Relaxed surfaces of AlB2Mn2 (Cmmm)

Miller indices refer to the conventional cell with roughly a = 2.9 Å, b = 11.0 Å, c = 2.8 Å. A slab's termination, or an adsorbate's site, needn't be the most stable one. Unless it was free, the lattice is the bulk crystal's, which may come from another functional.

A (010) slab (8 Al, 16 B and 16 Mn atoms, net moment 2.1 μB), relaxed in PBEsol:
40
Lattice="2.866 0 0 0 11.2052 0 0 0 25.3247" pbc="T T F"
Al 0 2.86 7.216
Al 0 11.147 7.216
Mn 1.433 1.401 8.816
Mn 1.433 4.167 8.814
Mn 1.433 9.84 8.814
Mn 1.433 7.003 8.857
B 0 5.608 9.328
B 0 8.398 9.328
B 0 2.808 9.466
B 0 11.198 9.466
B 1.433 2.807 10.437
B 1.433 5.608 10.372
B 1.433 8.399 10.372
B 1.433 11.199 10.437
Mn 0 1.401 11.106
Mn 0 4.205 11.085
Mn 0 7.003 11.077
Mn 0 9.801 11.085
Al 1.433 5.604 12.641
Al 1.433 8.402 12.641
Al 1.433 0.002 12.684
Al 1.433 2.8 12.684
Mn 0 1.401 14.248
Mn 0 4.199 14.24
Mn 0 7.003 14.219
Mn 0 9.808 14.24
B 1.433 5.597 14.888
B 1.433 8.41 14.888
B 1.433 0.005 14.953
B 1.433 2.796 14.953
B 0 5.595 15.859
B 0 8.411 15.859
B 0 0.005 15.997
B 0 2.796 15.997
Mn 1.433 1.401 16.467
Mn 1.433 4.237 16.511
Mn 1.433 7.003 16.509
Mn 1.433 9.769 16.511
Al 0 5.544 18.109
Al 0 8.462 18.109

A (010) slab (4 Al, 8 B and 8 Mn atoms), relaxed in PBEsol with the first 6 atoms held:
20
Lattice="2.866 0 0 0 5.6026 0 0 0 23.7147" pbc="T T F"
Al 0 0 11.052
Al 0 2.801 11.052
Mn 1.433 1.401 12.662
Mn 1.433 4.202 12.662
B 0 0 13.324
B 0 2.801 13.324
Mn 0 1.401 7.244
Mn 0 4.202 7.244
B 1.433 0 7.754
B 1.433 2.801 7.754
B 0 0 8.794
B 0 2.801 8.794
Mn 1.433 1.401 9.491
Mn 1.433 4.202 9.491
B 1.433 0 14.305
B 1.433 2.801 14.305
Mn 0 1.401 14.969
Mn 0 4.202 14.969
Al 1.433 0 16.632
Al 1.433 2.801 16.632

A (111) slab (12 Al, 24 B and 24 Mn atoms), relaxed in PBEsol:
60
Lattice="5.7053 0 0 -1.4397 7.8849 0 0 0 24.9464" pbc="T T F"
B 2.823 3.589 7.135
B 2.103 7.532 7.135
Al 0.019 0.123 7.407
Mn 3.78 1.808 7.351
Al -0.701 4.066 7.407
Mn 3.061 5.751 7.351
B 2.194 0.515 7.693
B 1.474 4.457 7.693
Mn 1.251 2.396 7.896
Mn 0.531 6.338 7.896
B 2.773 1.57 9.086
B 2.053 5.513 9.086
Mn 3.049 3.69 9.275
Mn 2.33 7.633 9.275
Al 4.997 2.007 9.496
Al 4.277 5.95 9.496
Mn 1.229 0.302 9.817
Mn 0.509 4.245 9.817
B 1.474 2.389 9.904
B 0.754 6.331 9.904
B 2.073 3.512 11.089
B 1.353 7.455 11.089
Mn 3.064 1.655 11.206
Mn 2.344 5.597 11.206
Al 4.269 3.914 11.479
Al 3.549 7.857 11.479
Mn 0.479 2.223 11.776
Mn -0.241 6.166 11.776
B 1.47 0.371 11.885
B 0.75 4.314 11.885
B 2.076 1.504 13.062
B 1.356 5.447 13.062
Mn 2.347 3.594 13.17
Mn 1.627 7.537 13.17
Al 4.262 1.903 13.468
Al 3.542 5.846 13.468
Mn 0.482 0.221 13.74
Mn -0.238 4.163 13.74
B 0.753 2.306 13.857
B 0.033 6.248 13.857
B 1.352 3.429 15.042
B 0.632 7.371 15.042
Mn 2.317 1.573 15.129
Mn 1.597 5.515 15.129
Al 3.534 3.81 15.451
Al 2.814 7.753 15.451
Mn -0.224 2.128 15.671
Mn -0.944 6.07 15.671
B 0.772 0.305 15.861
B 0.053 4.247 15.861
Mn 1.575 3.422 17.051
Mn 0.855 7.364 17.051
B 1.351 1.361 17.253
B 0.632 5.303 17.253
Al 3.527 1.752 17.539
Al 2.807 5.694 17.539
Mn 5.471 0.067 17.595
Mn 4.751 4.009 17.595
B 0.003 2.228 17.812
B -0.717 6.171 17.812

A (041) slab (6 Al, 12 B and 12 Mn atoms, net moment 3.1 μB), relaxed in PBEsol:
30
Lattice="2.866 0 0 1.433 7.8667 0 0 0 24.81" pbc="T T F"
B 2.866 6.054 7.195
Al 1.433 1.749 7.342
Mn 2.866 3.911 7.455
B 1.433 5.324 7.55
Mn 1.433 7.423 7.752
B 1.433 0.237 9.113
Mn 2.866 5.949 9.34
Al 1.433 3.829 9.446
Mn 2.866 1.698 9.63
B 1.433 7.391 9.814
B 1.433 2.261 11.065
Mn 1.433 0.12 11.279
Al 1.433 5.856 11.425
Mn 2.866 3.734 11.585
B 2.866 1.581 11.768
B 1.433 4.291 13.042
Mn 1.433 2.138 13.225
Al 2.866 0.015 13.385
Mn 2.866 5.752 13.531
B 2.866 3.611 13.745
B 1.433 6.348 14.996
Mn 1.433 4.174 15.18
Al 2.866 2.042 15.364
Mn 2.866 7.79 15.47
B 2.866 5.634 15.697
Mn 1.433 6.316 17.058
B 2.866 0.547 17.26
Mn 1.433 1.961 17.355
Al 2.866 4.123 17.468
B 2.866 7.685 17.615

A (101) slab (22 Al, 44 B and 44 Mn atoms), relaxed in PBEsol:
110
Lattice="8.0153 0 0 0 11.0447 0 0 0 24.2965" pbc="T T F"
Al 3.888 0 6.946
Al 7.895 0 6.946
B 3.959 2.213 7.141
B 7.967 2.213 7.141
B 3.959 8.831 7.141
B 7.967 8.831 7.141
Mn 1.875 1.531 7.271
Mn 5.883 1.531 7.271
Mn 1.875 9.513 7.271
Mn 5.883 9.513 7.271
B 2.859 3.282 7.867
B 6.867 3.282 7.867
B 2.859 7.762 7.867
B 6.867 7.762 7.867
Al 2.855 5.522 8.009
Al 6.863 5.522 8.009
Mn 0.843 3.808 8.168
Mn 4.851 3.808 8.168
Mn 0.843 7.236 8.168
Mn 4.851 7.236 8.168
B 1.931 2.302 9.122
B 5.939 2.302 9.122
B 1.931 8.743 9.122
B 5.939 8.743 9.122
Al 1.894 0 9.198
Al 5.902 0 9.198
Mn 3.904 1.636 9.21
Mn 7.912 1.636 9.21
Mn 3.904 9.408 9.21
Mn 7.912 9.408 9.21
B 0.899 3.28 10.126
B 4.907 3.28 10.126
Mn 2.905 3.906 10.139
Mn 6.913 3.906 10.139
Al 0.887 5.522 10.062
Al 4.895 5.522 10.062
Mn 2.905 7.139 10.139
Mn 6.913 7.139 10.139
B 0.899 7.765 10.126
B 4.907 7.765 10.126
Al 3.903 0 11.155
Al 7.91 0 11.155
Mn 1.904 1.653 11.158
Mn 5.912 1.653 11.158
B 3.906 2.293 11.154
B 7.914 2.293 11.154
B 3.906 8.752 11.154
B 7.914 8.752 11.154
Mn 1.904 9.392 11.158
Mn 5.912 9.392 11.158
B 2.891 3.296 12.148
B 6.899 3.296 12.148
Mn 0.888 3.945 12.148
Mn 4.895 3.945 12.148
Al 2.891 5.522 12.148
Al 6.899 5.522 12.148
Mn 0.888 7.1 12.148
Mn 4.895 7.1 12.148
B 2.891 7.749 12.148
B 6.899 7.749 12.148
Al 1.88 0 13.142
Al 5.888 0 13.142
Mn 3.879 1.653 13.139
Mn 7.886 1.653 13.139
B 1.876 2.293 13.143
B 5.884 2.293 13.143
B 1.876 8.752 13.143
B 5.884 8.752 13.143
Mn 3.879 9.392 13.139
Mn 7.886 9.392 13.139
B 0.876 3.28 14.17
B 4.884 3.28 14.17
Mn 2.877 3.906 14.157
Mn 6.885 3.906 14.157
Al 0.888 5.522 14.234
Al 4.896 5.522 14.234
Mn 2.877 7.139 14.157
Mn 6.885 7.139 14.157
B 0.876 7.765 14.17
B 4.884 7.765 14.17
Al 3.888 0 15.099
Al 7.896 0 15.099
Mn 1.879 1.636 15.086
Mn 5.886 1.636 15.086
Mn 1.879 9.408 15.086
Mn 5.886 9.408 15.086
B 3.852 2.302 15.175
B 7.859 2.302 15.175
B 3.852 8.743 15.175
B 7.859 8.743 15.175
Mn 0.932 3.808 16.128
Mn 4.94 3.808 16.128
Mn 0.932 7.236 16.128
Mn 4.94 7.236 16.128
Al 2.927 5.522 16.288
Al 6.935 5.522 16.288
B 2.924 3.282 16.429
B 6.931 3.282 16.429
B 2.924 7.762 16.429
B 6.931 7.762 16.429
Mn 3.907 1.531 17.025
Mn 7.915 1.531 17.025
Mn 3.907 9.513 17.025
Mn 7.915 9.513 17.025
B 1.823 2.213 17.156
B 5.831 2.213 17.156
B 1.823 8.831 17.156
B 5.831 8.831 17.156
Al 1.895 0 17.351
Al 5.903 0 17.351

A (061) slab (14 Al, 28 B and 28 Mn atoms, net moment 3.8 μB), relaxed in PBEsol:
70
Lattice="2.866 0 0 0 20.1118 0 0 0 25.0486" pbc="T T F"
Al 0 2.02 7.154
B 1.433 8.726 7.555
B 0 18.726 7.608
Mn 0 10.154 7.835
Mn 1.433 0.073 7.857
B 0 8.075 8.019
B 1.433 18.088 8.081
Mn 1.433 6.691 8.235
Mn 0 16.71 8.293
Al 0 4.622 8.493
Al 1.433 14.613 8.553
B 1.433 11.144 8.996
B 0 0.979 9.107
Mn 1.433 2.538 9.235
Mn 0 12.616 9.38
Mn 1.433 9.074 9.683
Mn 0 19.067 9.732
B 1.433 0.447 9.915
B 0 10.573 9.889
Al 0 7.017 10.185
Al 1.433 17.03 10.254
B 0 3.411 10.519
B 1.433 13.49 10.592
Mn 1.433 4.936 10.729
Mn 0 15.004 10.859
Mn 0 1.346 11.198
Mn 1.433 11.407 11.225
B 1.433 2.881 11.354
B 0 12.947 11.426
Al 0 9.349 11.741
Al 1.433 19.395 11.79
B 0 5.764 12.055
B 1.433 15.829 12.164
Mn 1.433 7.303 12.287
Mn 0 17.362 12.378
Mn 0 3.708 12.671
Mn 1.433 13.767 12.762
B 1.433 5.24 12.885
B 0 15.305 12.994
Al 1.433 1.675 13.259
Al 0 11.721 13.307
B 0 8.122 13.622
B 1.433 18.189 13.695
Mn 1.433 9.663 13.824
Mn 0 19.724 13.851
Mn 0 6.066 14.19
Mn 1.433 16.134 14.32
B 1.433 7.58 14.457
B 0 17.659 14.53
Al 1.433 4.04 14.795
Al 0 14.052 14.863
B 1.433 0.511 15.133
B 0 10.496 15.16
Mn 0 2.002 15.316
Mn 1.433 11.995 15.365
Mn 0 8.453 15.669
Mn 1.433 18.531 15.814
B 0 20.091 15.942
B 1.433 9.925 16.052
Al 1.433 6.456 16.496
Al 0 16.447 16.556
Mn 0 4.359 16.756
Mn 1.433 14.378 16.813
B 1.433 2.982 16.968
B 0 12.995 17.029
Mn 1.433 0.885 17.192
Mn 0 10.916 17.213
B 0 2.344 17.44
B 1.433 12.344 17.494
Al 0 19.05 17.895

A (151) slab (14 Al, 28 B and 28 Mn atoms), relaxed in PBEsol:
70
Lattice="7.9962 0 0 2.8982 7.4729 0 0 0 23.9883" pbc="T T F"
Mn 4.442 0.414 7.245
Mn 5.891 4.15 7.245
B 6.544 0.582 7.496
Al 1.976 1.41 7.507
B 7.993 4.318 7.496
Al 3.425 5.146 7.507
B 5.689 2.04 7.553
B 7.138 5.776 7.553
Mn 7.638 2.368 8.077
Mn 9.087 6.104 8.077
Mn 3.931 2.763 8.664
Mn 5.38 6.5 8.664
Al 0.102 0.006 8.86
Al 1.551 3.743 8.86
B 5.977 2.996 9.03
B 7.426 6.732 9.03
B 3.573 0.74 9.066
B 5.022 4.477 9.066
Mn 5.673 0.982 9.509
Mn 7.122 4.718 9.509
Mn 1.865 1.435 10.1
Mn 3.314 5.172 10.1
B 3.969 1.668 10.483
Al 7.521 2.407 10.52
B 3.03 3.133 10.534
B 5.418 5.405 10.483
Al 8.971 6.144 10.52
B 4.479 6.869 10.534
Mn 5.127 3.365 10.934
Mn 6.576 7.101 10.934
Mn 7.884 0.101 11.589
Mn 9.333 3.837 11.589
B 1.978 0.323 11.956
Al 5.52 1.059 11.994
B 1.065 1.794 12.032
B 3.427 4.059 11.956
Al 6.969 4.795 11.994
B 2.515 5.531 12.032
Mn 3.155 2.016 12.399
Mn 4.605 5.753 12.399
Mn 7.362 2.489 13.054
Mn 8.811 6.225 13.054
B 7.07 0.449 13.506
B 1.462 2.721 13.454
Al 4.967 3.446 13.468
B 8.519 4.185 13.506
B 2.911 6.457 13.454
Al 6.416 7.183 13.468
Mn 1.179 0.682 13.889
Mn 2.628 4.419 13.889
Mn 5.366 1.135 14.48
Mn 6.816 4.872 14.48
B 7.467 1.377 14.923
B 8.916 5.113 14.923
B 6.512 2.858 14.958
B 7.961 6.594 14.958
Al 2.942 2.111 15.128
Al 4.391 5.847 15.128
Mn 8.558 3.09 15.325
Mn 10.007 6.827 15.325
Mn 4.851 3.486 15.911
Mn 6.3 7.222 15.911
B 5.35 0.077 16.435
B 6.799 3.814 16.435
Al 1.068 0.707 16.481
B 4.496 1.535 16.493
Al 2.517 4.444 16.481
B 5.945 5.272 16.493
Mn 6.598 1.703 16.744
Mn 8.047 5.44 16.744
